Relaxed surfaces of VCu2AgSe4 (P-42m)

Miller indices refer to the conventional cell with roughly a = 5.6 Å, c = 6.0 Å. A slab's termination, or an adsorbate's site, needn't be the most stable one. Unless it was free, the lattice is the bulk crystal's, which may come from another functional.

A (001) slab (6 Ag, 12 Cu, 24 Se and 6 V atoms), relaxed in r2SCAN:
48
Lattice="7.9383 0 0 0 7.9383 0 0 0 32.8061" pbc="T T F"
Ag 0 0 7.525
Se 3.969 2.131 8.949
Se 3.969 5.808 8.949
Se 0 2.018 9.03
Se 0 5.92 9.03
V 0 0 10.345
Cu 2.024 1.982 10.311
Cu 5.914 1.982 10.311
V 3.969 3.969 10.343
Cu 2.024 5.956 10.311
Cu 5.914 5.956 10.311
Se 1.959 0 11.628
Se 5.98 0 11.628
Se 1.997 3.969 11.656
Se 5.942 3.969 11.656
Ag 0 0 13.358
Ag 3.969 3.969 13.367
Se 0 1.959 15.082
Se 3.969 2.013 15.09
Se 3.969 5.925 15.09
Se 0 5.979 15.082
V 0 0 16.399
Cu 1.983 1.986 16.403
Cu 5.955 1.986 16.403
V 3.969 3.969 16.407
Cu 1.983 5.952 16.403
Cu 5.955 5.952 16.403
Se 1.956 0 17.716
Se 5.982 0 17.716
Se 2.01 3.969 17.724
Se 5.929 3.969 17.724
Ag 0 0 19.439
Ag 3.969 3.969 19.448
Se 0 1.972 21.15
Se 0 5.966 21.15
Se 3.969 2.011 21.178
Se 3.969 5.928 21.178
V 0 0 22.463
Cu 1.987 1.945 22.495
Cu 5.951 1.945 22.495
V 3.969 3.969 22.461
Cu 1.987 5.993 22.495
Cu 5.951 5.993 22.495
Se 1.951 3.969 23.776
Se 5.987 3.969 23.776
Se 1.839 0 23.857
Se 6.1 0 23.857
Ag 3.969 3.969 25.281

A (001) slab (3 Ag, 6 Cu, 12 Se and 3 V atoms), relaxed in r2SCAN with the first 11 atoms held:
24
Lattice="5.6132 0 0 0 5.6132 0 0 0 31.0824" pbc="T T F"
Se 1.384 1.384 11.638
Se 4.229 4.229 11.638
Ag 0 0 13.362
Se 4.229 1.384 15.086
Se 1.384 4.229 15.086
V 0 0 16.403
Cu 2.807 0 16.403
Cu 0 2.807 16.403
Se 1.384 1.384 17.72
Se 4.229 4.229 17.72
Ag 0 0 19.444
Ag 0 0 7.446
Se 4.198 1.415 8.981
Se 1.415 4.198 8.981
V 0 0 10.346
Cu 2.807 0 10.308
Cu 0 2.807 10.308
Se 4.211 1.402 21.146
Se 1.402 4.211 21.146
V 0 0 22.429
Cu 2.807 0 22.511
Cu 0 2.807 22.511
Se 1.289 1.289 23.82
Se 4.324 4.324 23.82

A (100) slab (6 Ag, 12 Cu, 24 Se and 6 V atoms), relaxed in r2SCAN:
48
Lattice="8.2764 0 0 0.6625 8.2499 0 0 0 31.3996" pbc="T T F"
Cu 0 0 7.604
Se 4.483 2.295 8.642
Se 4.456 5.955 8.642
Se 8.324 1.967 8.731
Se 0.615 6.282 8.731
V 0 0 10.142
Ag 2.337 1.999 10.059
Cu 6.346 2.065 10.088
V 4.469 4.125 10.052
Cu 2.593 6.185 10.088
Ag 6.602 6.25 10.059
Se 6.371 0.139 11.49
Se 6.387 4.03 11.454
Se 2.552 4.22 11.454
Se 2.568 8.111 11.49
Cu 0 0 12.916
Cu 4.469 4.125 12.87
Se 8.315 1.913 14.329
Se 4.45 2.217 14.302
Se 4.488 6.033 14.302
Se 0.623 6.337 14.329
V 0 0 15.714
Ag 2.257 2.038 15.7
Cu 6.374 2.063 15.7
V 4.469 4.125 15.686
Cu 2.565 6.187 15.7
Ag 6.682 6.212 15.7
Se 6.373 0.134 17.098
Se 6.379 4.011 17.07
Se 2.56 4.239 17.07
Se 2.566 8.116 17.098
Cu 0 0 18.53
Cu 4.469 4.125 18.484
Se 8.335 1.919 19.946
Se 4.456 2.214 19.91
Se 4.483 6.035 19.91
Se 0.604 6.331 19.946
V 0 0 21.348
Ag 2.289 1.955 21.341
Cu 6.373 2.035 21.312
V 4.469 4.125 21.258
Cu 2.565 6.215 21.312
Ag 6.65 6.295 21.341
Se 6.434 4.015 22.669
Se 2.504 4.235 22.669
Se 6.453 0.16 22.757
Se 2.486 8.09 22.757
Cu 4.469 4.125 23.795

A (111) slab (4 Ag, 8 Cu, 16 Se and 4 V atoms), relaxed in r2SCAN with the first 16 atoms held:
32
Lattice="7.9383 0 0 3.9691 7.2626 0 0 0 26.1938" pbc="T T F"
Ag 3.969 0.377 10.604
Cu 5.954 4.009 10.604
Cu 9.923 4.009 10.604
Se 3.969 5.097 11.347
Se 7.938 5.127 11.301
Se 2.012 1.821 11.546
Se 5.927 1.821 11.546
V 3.969 2.924 12.266
Cu 1.985 1.84 13.928
Cu 5.954 1.84 13.928
Ag 3.969 5.471 13.928
Se 3.969 2.958 14.625
Se 7.938 2.928 14.671
Se 5.927 6.914 14.87
Se 9.95 6.914 14.87
V 7.938 0.755 15.59
Se 7.938 0.01 6.775
Cu 5.826 6.291 7.684
Cu 10.051 6.291 7.684
Ag 7.938 2.315 7.767
Se 3.969 0.01 8.011
Se 5.978 4.009 8.216
Se 9.899 4.009 8.216
V 7.938 5.093 8.936
Ag 7.938 3.303 17.246
Cu 5.954 6.923 17.258
Cu 9.922 6.923 17.258
Se 7.938 0.783 17.945
Se 3.969 0.717 18.14
Se 5.993 4.744 18.284
Se 9.883 4.744 18.284
V 7.938 5.804 18.753

A (112) slab (5 Ag, 10 Cu, 20 Se and 5 V atoms), relaxed in r2SCAN with the first 16 atoms held:
40
Lattice="7.9383 0 0 0 10.0004 0 0 0 25.4228" pbc="T T F"
Se 3.969 6.097 10.723
Se 0 6.054 10.756
V 0 3.699 10.901
Ag 3.969 8.699 10.901
Cu 1.985 2.124 12.108
Cu 5.954 2.124 12.108
Se 2.012 9.747 12.269
Se 5.927 9.747 12.269
Se 0 2.946 13.137
Se 3.969 2.903 13.17
V 3.969 0.548 13.315
Ag 0 5.548 13.315
Cu 1.985 8.973 14.522
Cu 5.954 8.973 14.522
Se 1.957 6.597 14.683
Se 5.981 6.597 14.683
Se 0 9.622 7.067
Se 2.096 6.166 7.425
Se 5.842 6.166 7.425
Cu 1.851 8.474 7.732
Cu 6.088 8.474 7.732
Se 3.969 9.307 8.383
V 3.969 6.938 8.517
Ag 0 1.409 8.842
Cu 1.973 5.297 9.638
Cu 5.965 5.297 9.638
Se 1.931 2.891 9.836
Se 6.007 2.891 9.836
Se 0 9.803 15.521
Se 3.969 9.794 15.557
Ag 3.969 2.404 15.724
V 0 7.393 15.709
Cu 1.988 5.816 16.939
Cu 5.95 5.816 16.939
Se 2.008 3.405 17.195
Se 5.931 3.405 17.195
Ag 0 9.143 17.946
V 3.969 4.264 17.95
Se 0 6.613 17.985
Se 3.969 6.527 18.137
